Relaxed crystal structures

POF3 (P-3m1), relaxed in PBE+D3:
{"group": "P-3m1", "cell": {"a": 5.439, "c": 6.168}, "sites": [["P", "2d", "1/3", "2/3", 0.1857], ["O", "2d", "1/3", "2/3", 0.9493], ["F", "6i", 0.1869, 0.8131, 0.2981]]}

PBrF2 (Pnma), relaxed in r2SCAN+D4:
{"group": "Pnma", "cell": {"a": 7.863, "b": 7.97, "c": 5.84}, "sites": [["P", "4c", 0.0264, 0.25, 0.0327], ["Br", "4c", 0.0503, 0.25, 0.6504], ["F", "8d", 0.1534, 0.1014, 0.0879]]}

PBrF4 (Cmcm), relaxed in r2SCAN+D4:
{"group": "Cmcm", "cell": {"a": 6.353, "b": 11.37, "c": 6.064}, "sites": [["P", "4c", 0, 0.3618, 0.25], ["Br", "4c", 0, 0.1709, 0.25], ["F", "8g", 0.2072, 0.4336, 0.25], ["F", "8f", 0, 0.3625, 0.5131]]}

POF3 (R-3m), relaxed in r2SCAN+D4:
{"group": "R-3m", "cell": {"a": 5.216, "c": 19.277}, "sites": [["P", "6c", 0, 0, 0.1079], ["O", "6c", 0, 0, 0.183], ["F", "18h", 0.1508, 0.8492, 0.0723]]}

PBrCl2 (Pnma), relaxed in r2SCAN+D4:
{"group": "Pnma", "cell": {"a": 7.984, "b": 9.494, "c": 6.268}, "sites": [["P", "4c", 0.036, 0.25, 0.031], ["Br", "4c", 0.0884, 0.25, 0.6796], ["Cl", "8d", 0.1834, 0.0842, 0.1307]]}

PBrCl2 (Pnma), relaxed in PBE+D3:
{"group": "Pnma", "cell": {"a": 7.9, "b": 9.585, "c": 6.312}, "sites": [["P", "4c", 0.0363, 0.25, 0.0308], ["Br", "4c", 0.0909, 0.25, 0.6803], ["Cl", "8d", 0.1857, 0.0847, 0.1322]]}
